Relaxed structures: P63/mmc PtSb(10-10) on Fm-3m Cu(111)

5 cells of PtSb(10-10) on 20 of Cu(111), with [1-213] along [2-31]; the film is strained by −0.2% and −3.7% in the plane and +2.2% along its normal. The learned potential PET-MAD placed the film on the substrate, for up to three pairs of terminations. DFT then relaxed up to 6 Å on each side of the interface, with the rest of the substrate held and the rest of the film rigid, and the same atoms of each slab alone.

The interface (120 Cu, 40 Pt and 40 Sb atoms), relaxed in r2SCAN+rVV10:
200
Lattice="-1.262 6.5574 0 -16.4056 -2.1858 0 0 0 38.4" pbc="T T F"
Cu -15.143 -1.462 6.568
Cu -12.619 -1.462 6.568
Cu -16.405 0.724 6.568
Cu -13.881 0.724 6.568
Cu -11.357 0.724 6.568
Cu -8.833 0.724 6.568
Cu -6.309 0.724 6.568
Cu -3.785 0.724 6.568
Cu -1.261 0.724 6.568
Cu -15.143 2.91 6.568
Cu -12.619 2.91 6.568
Cu -10.095 2.909 6.568
Cu -7.571 2.909 6.568
Cu -5.047 2.91 6.568
Cu -2.523 2.91 6.568
Cu -11.357 5.095 6.568
Cu -8.833 5.095 6.568
Cu -6.309 5.095 6.568
Cu -3.785 5.095 6.568
Cu -1.261 5.095 6.568
Cu -16.406 -0.734 8.595
Cu -13.882 -0.734 8.595
Cu -11.358 -0.734 8.595
Cu -8.834 -0.734 8.595
Cu -6.31 -0.734 8.595
Cu -15.144 1.452 8.595
Cu -12.62 1.452 8.595
Cu -10.096 1.452 8.595
Cu -7.572 1.452 8.595
Cu -5.048 1.452 8.595
Cu -2.524 1.452 8.595
Cu -16.406 3.638 8.595
Cu -13.882 3.638 8.595
Cu -11.358 3.638 8.595
Cu -8.834 3.638 8.595
Cu -6.31 3.638 8.595
Cu -3.786 3.638 8.595
Cu -1.262 3.638 8.595
Cu -5.048 5.824 8.595
Cu -2.524 5.824 8.595
Cu -16.401 -2.184 10.628
Cu -15.139 0.002 10.628
Cu -12.615 0.002 10.628
Cu -10.091 0.002 10.628
Cu -7.567 0.002 10.628
Cu -5.043 0.002 10.628
Cu -2.519 0.002 10.628
Cu -16.401 2.188 10.628
Cu -13.877 2.188 10.628
Cu -11.353 2.188 10.628
Cu -8.829 2.188 10.628
Cu -6.305 2.188 10.628
Cu -3.781 2.188 10.628
Cu -1.257 2.188 10.628
Cu -15.139 4.374 10.628
Cu -12.615 4.374 10.628
Cu -10.091 4.374 10.628
Cu -7.567 4.374 10.628
Cu -5.043 4.374 10.628
Cu -2.519 4.374 10.628
Cu -8.839 5.094 12.648
Cu -15.141 -1.461 12.662
Cu -12.622 -1.461 12.659
Cu -16.398 0.723 12.695
Cu -11.374 0.725 12.678
Cu -8.827 0.725 12.69
Cu -6.311 0.746 12.659
Cu -3.797 0.73 12.67
Cu -1.257 0.738 12.699
Cu -13.885 0.757 12.671
Cu -15.142 2.907 12.686
Cu -12.607 2.929 12.694
Cu -10.114 2.917 12.672
Cu -7.569 2.907 12.689
Cu -5.039 2.94 12.672
Cu -2.535 2.92 12.68
Cu -11.357 5.103 12.705
Cu -6.299 5.099 12.656
Cu -3.778 5.113 12.702
Cu -1.279 5.105 12.66
Cu -6.322 -0.716 14.621
Cu -11.4 -0.753 14.715
Cu -8.768 -0.765 14.743
Cu -13.881 -0.659 14.652
Cu -10.125 1.449 14.68
Cu -5.059 1.536 14.695
Cu -2.577 1.454 14.697
Cu -16.448 3.598 14.679
Cu -8.858 3.611 14.682
Cu -1.273 3.647 14.684
Cu -13.879 3.651 14.722
Cu -6.313 3.667 14.727
Cu -5.061 5.83 14.728
Cu -16.324 -0.778 14.758
Cu -15.164 1.449 14.793
Cu -7.547 1.415 14.773
Cu -12.625 1.495 14.758
Cu -11.367 3.659 14.825
Cu -3.8 3.665 14.788
Cu -2.516 5.852 14.783
Cu -15.283 4.502 16.518
Cu -10.04 -0.088 16.585
Cu -5.229 0.116 16.577
Cu -1.237 2.108 16.552
Cu -7.649 4.508 16.608
Cu -8.889 2.105 16.666
Cu -12.716 0.037 16.763
Cu -2.518 -0.005 16.764
Cu -16.452 2.213 16.816
Cu -13.925 2.231 16.807
Cu -6.38 2.288 16.838
Cu -2.551 4.369 16.789
Cu -11.396 2.194 16.889
Cu -3.857 2.217 16.917
Cu -10.109 4.313 16.901
Cu -12.646 4.374 16.939
Cu -5.099 4.408 16.888
Cu -15.175 0.072 17.069
Cu -1.319 6.539 17.079
Cu -7.628 0.031 17.281
Sb -4.141 -0.152 18.753
Sb -11.062 0.281 18.766
Sb -1.546 2.976 18.78
Sb -8.166 3.326 18.753
Sb -14.92 3.737 18.768
Pt -6.581 -0.773 19.746
Pt -15.461 1.302 19.664
Pt -10.628 2.742 19.674
Pt -17.389 3.207 19.708
Pt -13.429 -0.367 19.843
Pt -1.759 0.51 19.814
Pt -8.634 0.907 19.792
Pt -5.794 4.005 19.817
Pt -3.852 2.23 19.916
Pt -12.616 4.446 19.935
Sb -15.801 -1.016 20.996
Sb -6.237 1.589 21.025
Sb -13.021 2.02 21.025
Sb -3.417 4.682 21.033
Sb -10.215 5.087 21.005
Sb -2.8 1.374 22.246
Sb -9.638 1.827 22.174
Sb -16.424 2.254 22.15
Sb -6.835 4.882 22.196
Sb -12.397 -1.238 22.26
Pt -14.795 -1.898 23.425
Pt -5.205 0.725 23.447
Pt -11.997 1.181 23.429
Pt -0.405 2.037 23.415
Pt -7.236 2.47 23.429
Pt -14.067 2.887 23.433
Pt -2.396 3.805 23.435
Pt -9.233 4.231 23.409
Pt -4.457 5.524 23.442
Pt -9.992 -0.578 23.45
Sb -7.6 0.071 24.681
Sb -14.415 0.508 24.681
Sb -4.824 3.131 24.681
Sb -11.638 3.569 24.681
Sb -2.047 6.192 24.681
Sb -4.192 -0.147 25.868
Sb -11.006 0.29 25.868
Sb -1.415 2.913 25.868
Sb -8.23 3.351 25.868
Sb -15.045 3.788 25.868
Pt -6.59 -0.807 27.099
Pt -13.404 -0.37 27.099
Pt -1.792 0.513 27.101
Pt -8.606 0.95 27.101
Pt -15.421 1.387 27.101
Pt -3.813 2.253 27.099
Pt -10.628 2.69 27.099
Pt -5.83 4.01 27.101
Pt -12.645 4.447 27.101
Pt -1.037 5.313 27.099
Sb -15.801 -1.023 28.314
Sb -6.211 1.599 28.314
Sb -13.025 2.037 28.314
Sb -3.434 4.66 28.314
Sb -10.249 5.097 28.314
Sb -12.391 -1.243 29.56
Sb -2.8 1.38 29.56
Sb -9.614 1.817 29.56
Sb -16.429 2.254 29.56
Sb -6.838 4.877 29.56
Pt -14.781 -1.889 30.672
Pt -9.999 -0.602 30.674
Pt -5.191 0.734 30.672
Pt -12.005 1.171 30.672
Pt -0.408 2.022 30.674
Pt -7.222 2.459 30.674
Pt -14.037 2.896 30.674
Pt -2.414 3.794 30.672
Pt -9.229 4.231 30.672
Pt -4.446 5.519 30.674
Sb -7.593 0.065 31.92
Sb -14.408 0.503 31.92
Sb -4.817 3.126 31.92
Sb -11.632 3.563 31.92
Sb -2.041 6.186 31.92

The strained slab of P63/mmc PtSb(10-10) alone (40 Pt and 40 Sb atoms), relaxed in r2SCAN+rVV10:
80
Lattice="-1.262 6.5574 0 -16.4056 -2.1858 0 0 0 26.88" pbc="T T F"
Sb -4.196 -0.152 6.812
Sb -11.01 0.285 6.812
Sb -1.419 2.908 6.812
Sb -8.234 3.345 6.812
Sb -15.048 3.782 6.812
Pt -6.603 -0.825 8.046
Pt -13.418 -0.387 8.046
Pt -1.788 0.52 8.047
Pt -8.603 0.958 8.047
Pt -15.418 1.395 8.047
Pt -3.827 2.236 8.046
Pt -10.641 2.673 8.046
Pt -5.827 4.018 8.047
Pt -12.642 4.455 8.047
Pt -1.05 5.296 8.046
Sb -15.806 -1.026 9.123
Sb -6.215 1.597 9.123
Sb -13.03 2.034 9.123
Sb -3.439 4.657 9.123
Sb -10.254 5.094 9.123
Sb -12.399 -1.244 10.406
Sb -2.808 1.379 10.406
Sb -9.623 1.816 10.406
Sb -16.438 2.253 10.406
Sb -6.847 4.876 10.406
Pt -14.793 -1.891 11.608
Pt -10.006 -0.595 11.61
Pt -5.202 0.732 11.608
Pt -12.017 1.169 11.608
Pt -0.415 2.028 11.61
Pt -7.23 2.465 11.61
Pt -14.045 2.902 11.61
Pt -2.426 3.792 11.608
Pt -9.241 4.229 11.608
Pt -4.454 5.525 11.61
Sb -7.605 0.069 12.846
Sb -14.42 0.506 12.846
Sb -4.829 3.129 12.846
Sb -11.644 3.566 12.846
Sb -2.053 6.189 12.846
Sb -4.197 -0.149 14.033
Sb -11.012 0.288 14.033
Sb -1.421 2.911 14.033
Sb -8.235 3.348 14.033
Sb -15.05 3.785 14.033
Pt -6.595 -0.81 15.264
Pt -13.409 -0.372 15.264
Pt -1.797 0.51 15.266
Pt -8.611 0.948 15.266
Pt -15.426 1.385 15.266
Pt -3.818 2.251 15.264
Pt -10.633 2.688 15.264
Pt -5.835 4.008 15.266
Pt -12.65 4.445 15.266
Pt -1.042 5.311 15.264
Sb -15.807 -1.026 16.478
Sb -6.216 1.597 16.478
Sb -13.03 2.034 16.478
Sb -3.439 4.657 16.478
Sb -10.254 5.094 16.478
Sb -12.396 -1.245 17.724
Sb -2.805 1.378 17.724
Sb -9.62 1.815 17.724
Sb -16.434 2.252 17.724
Sb -6.843 4.875 17.724
Pt -14.787 -1.892 18.836
Pt -10.004 -0.604 18.838
Pt -5.196 0.731 18.836
Pt -12.01 1.169 18.836
Pt -0.413 2.019 18.838
Pt -7.228 2.456 18.838
Pt -14.042 2.894 18.838
Pt -2.419 3.792 18.836
Pt -9.234 4.229 18.836
Pt -4.451 5.516 18.838
Sb -7.599 0.063 20.084
Sb -14.413 0.5 20.084
Sb -4.822 3.123 20.084
Sb -11.637 3.56 20.084
Sb -2.046 6.183 20.084
